Relaxed surfaces of Li2GaRhTi2O8 (P212121)

Miller indices refer to the conventional cell with roughly a = 8.3 Å, b = 8.3 Å, c = 8.3 Å. A slab's termination, or an adsorbate's site, needn't be the most stable one. Unless it was free, the lattice is the bulk crystal's, which may come from another functional.

A (010) slab with H2O added as an adsorbate (4 Ga, 2 H, 8 Li, 33 O, 4 Rh and 8 Ti atoms), relaxed in r2SCAN+U with the first 15 atoms held:
59
Lattice="8.2775 0 0 0 8.3535 0 0 0 23.0174" pbc="T T F"
Li 1.793 1.575 6.483
O 3.374 0.83 6.916
O 7.131 1.04 7.103
Li 1.083 5.327 7.111
O 3.11 5.395 7.149
O 1.229 7.483 7.13
O 5.155 3.002 7.213
O 0.962 3.113 7.194
Rh 7.187 3.075 7.235
O 7.281 5.092 7.237
O 5.087 7.44 7.225
Ti 5.175 1.024 7.42
Ti 3.091 7.253 7.409
Ga 4.109 4.231 8.144
Ga 0.004 0.013 8.17
Ti 1.113 3.196 9.029
Ti 7.277 5.276 9.008
O 5.089 0.971 9.21
O 1.018 1.198 9.23
O 7.331 3.249 9.171
O 0.878 5.078 9.166
O 7.241 7.213 9.2
Rh 5.165 7.301 9.242
O 3.152 7.397 9.209
O 2.997 3.191 9.273
O 5.237 5.227 9.312
Li 3.092 1.042 9.37
Li 2.035 6.214 10.229
Li 6.159 2.141 10.299
O 1.092 3.131 11.223
Li 7.228 7.32 11.16
O 7.285 0.963 11.33
Rh 1.022 1.059 11.296
O 3.095 1.167 11.333
O 3.211 5.125 11.338
O 7.124 5.163 11.257
O 5.161 7.174 11.315
O 0.945 7.382 11.316
O 5.009 3.278 11.379
Ti 3.143 3.12 11.535
Ti 5.219 5.185 11.504
Ga 4.123 0.001 12.358
Ga 8.224 4.128 12.38
Ti 7.229 1.087 13.13
Ti 1.043 7.329 13.102
O 0.953 0.906 13.317
O 3.157 3.227 13.336
Rh 3.055 5.24 13.324
O 5.112 5.228 13.346
O 1.003 5.334 13.346
O 5.367 0.854 13.411
O 7.257 2.95 13.395
Li 5.25 3.03 13.385
O 2.983 7.305 13.413
O 7.517 7.518 13.633
Li 5.89 6.822 14.02
H 2.889 3.986 15.362
O 2.735 4.946 15.423
H 1.765 5.014 15.374

A (010) slab with NH3 added as an adsorbate (4 Ga, 3 H, 8 Li, 1 N, 32 O, 4 Rh and 8 Ti atoms), relaxed in r2SCAN+U with the first 15 atoms held:
60
Lattice="8.2775 0 0 0 8.3535 0 0 0 23.0174" pbc="T T F"
Li 1.793 1.575 6.483
O 3.374 0.83 6.916
O 7.131 1.04 7.103
Li 1.083 5.327 7.111
O 3.11 5.395 7.149
O 1.229 7.483 7.13
O 5.155 3.002 7.213
O 0.962 3.113 7.194
Rh 7.187 3.075 7.235
O 7.281 5.092 7.237
O 5.087 7.44 7.225
Ti 5.175 1.024 7.42
Ti 3.091 7.253 7.409
Ga 4.109 4.231 8.144
Ga 0.004 0.013 8.17
Ti 1.11 3.198 9.029
Ti 7.277 5.282 9.007
O 5.086 0.972 9.21
O 1.022 1.197 9.231
O 7.332 3.253 9.17
O 0.877 5.081 9.167
O 7.24 7.217 9.209
Rh 5.161 7.302 9.243
O 3.149 7.389 9.21
O 2.997 3.197 9.276
O 5.231 5.231 9.32
Li 3.09 1.02 9.379
Li 2.027 6.218 10.236
Li 6.156 2.144 10.291
O 1.096 3.125 11.21
Li 7.209 7.336 11.196
O 7.291 0.994 11.329
Rh 1.028 1.059 11.299
O 3.109 1.133 11.347
O 7.131 5.159 11.267
O 5.156 7.166 11.311
O 0.944 7.388 11.313
O 5.017 3.281 11.355
O 3.186 5.109 11.372
Ti 3.154 3.066 11.517
Ti 5.239 5.18 11.51
Ga 8.263 4.126 12.371
Ga 4.168 8.337 12.408
Ti 7.203 1.104 13.126
Ti 1.034 7.353 13.097
O 0.94 0.917 13.326
O 3.126 3.273 13.289
O 5.094 5.21 13.339
Rh 3.043 5.29 13.307
O 1.002 5.367 13.339
O 5.348 0.999 13.37
Li 5.203 3.022 13.368
O 7.277 2.993 13.429
O 2.981 7.327 13.441
O 7.479 7.543 13.573
Li 6.386 6.225 14.307
H 7.311 4.138 15.131
N 7.14 4.951 15.735
H 8.037 5.192 16.144
H 6.552 4.629 16.498

A (010) slab with NH3 added as an adsorbate (4 Ga, 3 H, 8 Li, 1 N, 32 O, 4 Rh and 8 Ti atoms), relaxed in r2SCAN+U with the first 15 atoms held:
60
Lattice="8.2775 0 0 0 8.3535 0 0 0 23.0174" pbc="T T F"
Li 1.793 1.575 6.483
O 3.374 0.83 6.916
O 7.131 1.04 7.103
Li 1.083 5.327 7.111
O 3.11 5.395 7.149
O 1.229 7.483 7.13
O 5.155 3.002 7.213
O 0.962 3.113 7.194
Rh 7.187 3.075 7.235
O 7.281 5.092 7.237
O 5.087 7.44 7.225
Ti 5.175 1.024 7.42
Ti 3.091 7.253 7.409
Ga 4.109 4.231 8.144
Ga 0.004 0.013 8.17
Ti 1.124 3.198 9.025
Ti 7.272 5.271 9.009
O 5.093 0.971 9.213
O 1.009 1.19 9.246
O 2.997 3.168 9.244
O 7.329 3.247 9.173
O 0.88 5.073 9.17
O 7.247 7.213 9.208
Rh 5.168 7.302 9.242
O 3.154 7.403 9.209
O 5.245 5.226 9.306
Li 3.096 1.049 9.379
Li 2.04 6.214 10.231
Li 6.151 2.137 10.306
O 1.081 3.122 11.221
Li 7.247 7.308 11.16
Rh 1.021 1.055 11.307
O 3.09 1.176 11.336
O 3.231 5.095 11.267
O 7.113 5.175 11.258
O 5.159 7.191 11.315
O 7.28 0.96 11.378
O 5.027 3.283 11.415
O 0.956 7.366 11.385
Ti 5.158 5.202 11.507
Ti 3.155 3.149 11.56
Ga 8.143 4.064 12.317
Ga 4.122 0.013 12.353
Ti 7.188 1.096 13.176
Ti 1.081 7.467 13.17
O 0.971 0.972 13.327
O 3.168 3.243 13.341
O 5.363 0.827 13.443
O 7.233 2.955 13.437
O 0.938 5.264 13.402
Rh 3.069 5.265 13.372
O 5.108 5.272 13.37
O 2.999 7.338 13.448
Li 5.211 3.122 13.466
O 7.562 7.562 13.74
Li 5.914 6.84 14.063
H 1.002 5.066 14.376
N 2.641 5.274 15.327
H 3.031 4.454 15.784
H 3.034 6.088 15.791

A (010) slab with NH3 added as an adsorbate (4 Ga, 3 H, 8 Li, 1 N, 32 O, 4 Rh and 8 Ti atoms), relaxed in r2SCAN+U with the first 15 atoms held:
60
Lattice="8.2775 0 0 0 8.3535 0 0 0 23.0174" pbc="T T F"
Li 1.793 1.575 6.483
O 3.374 0.83 6.916
O 7.131 1.04 7.103
Li 1.083 5.327 7.111
O 3.11 5.395 7.149
O 1.229 7.483 7.13
O 5.155 3.002 7.213
O 0.962 3.113 7.194
Rh 7.187 3.075 7.235
O 7.281 5.092 7.237
O 5.087 7.44 7.225
Ti 5.175 1.024 7.42
Ti 3.091 7.253 7.409
Ga 4.109 4.231 8.144
Ga 0.004 0.013 8.17
Ti 1.117 3.195 9.029
Ti 7.278 5.273 9.008
O 5.091 0.971 9.211
O 1.017 1.197 9.23
O 7.33 3.248 9.171
O 0.877 5.077 9.168
O 7.242 7.212 9.198
Rh 5.165 7.301 9.244
O 3.153 7.398 9.209
O 2.997 3.188 9.264
O 5.236 5.227 9.315
Li 3.094 1.047 9.369
Li 2.044 6.204 10.23
Li 6.158 2.143 10.298
Li 7.234 7.319 11.145
O 1.088 3.13 11.225
O 7.285 0.962 11.33
Rh 1.023 1.059 11.295
O 3.093 1.173 11.33
O 3.209 5.109 11.342
O 7.12 5.167 11.26
O 5.157 7.174 11.323
O 0.954 7.382 11.31
O 5.014 3.276 11.389
Ti 5.208 5.175 11.503
Ti 3.133 3.132 11.551
Ga 4.117 0.014 12.349
Ga 8.222 4.132 12.382
Ti 7.252 1.09 13.129
Ti 1.051 7.314 13.095
O 0.962 0.911 13.314
O 3.167 3.238 13.34
O 1.001 5.341 13.337
O 5.387 0.804 13.427
Li 5.255 3.043 13.378
O 7.255 2.952 13.403
O 5.12 5.244 13.355
Rh 3.062 5.258 13.359
O 2.992 7.326 13.439
O 7.546 7.525 13.655
Li 5.874 6.916 13.87
N 2.858 5.204 15.416
H 1.871 5.006 15.558
H 3.402 4.443 15.809
H 3.099 6.078 15.874

A (010) slab (4 Ga, 8 Li, 32 O, 4 Rh and 8 Ti atoms), relaxed in r2SCAN+U with the first 15 atoms held:
56
Lattice="8.2775 0 0 0 8.3535 0 0 0 23.0174" pbc="T T F"
Li 1.793 1.575 6.483
O 3.374 0.83 6.916
O 7.131 1.04 7.103
Li 1.083 5.327 7.111
O 3.11 5.395 7.149
O 1.229 7.483 7.13
O 5.155 3.002 7.213
O 0.962 3.113 7.194
Rh 7.187 3.075 7.235
O 7.281 5.092 7.237
O 5.087 7.44 7.225
Ti 5.175 1.024 7.42
Ti 3.091 7.253 7.409
Ga 4.109 4.231 8.144
Ga 0.004 0.013 8.17
Ti 1.111 3.196 9.03
Ti 7.279 5.279 9.007
O 5.088 0.972 9.21
O 1.021 1.197 9.225
O 7.33 3.252 9.171
O 0.877 5.081 9.165
O 7.242 7.215 9.204
Rh 5.164 7.3 9.244
O 3.151 7.39 9.21
O 2.996 3.198 9.273
O 5.231 5.228 9.321
Li 3.09 1.031 9.368
Li 2.023 6.22 10.237
Li 6.162 2.14 10.299
O 1.092 3.131 11.214
Li 7.229 7.327 11.171
O 7.29 0.97 11.327
Rh 1.024 1.059 11.293
O 3.102 1.145 11.333
O 7.135 5.161 11.263
O 5.159 7.162 11.313
O 0.949 7.388 11.328
O 5.014 3.279 11.37
O 3.192 5.109 11.365
Ti 3.14 3.081 11.529
Ti 5.25 5.163 11.505
Ga 8.248 4.128 12.392
Ga 4.143 8.349 12.368
Ti 7.229 1.107 13.128
Ti 1.037 7.336 13.117
O 0.949 0.919 13.312
O 3.141 3.268 13.299
O 5.101 5.241 13.342
Rh 3.048 5.285 13.3
O 1.016 5.359 13.321
O 5.368 0.885 13.402
Li 5.221 3.032 13.424
O 7.249 2.967 13.387
O 2.993 7.32 13.435
O 7.511 7.53 13.619
Li 5.942 6.765 14.056
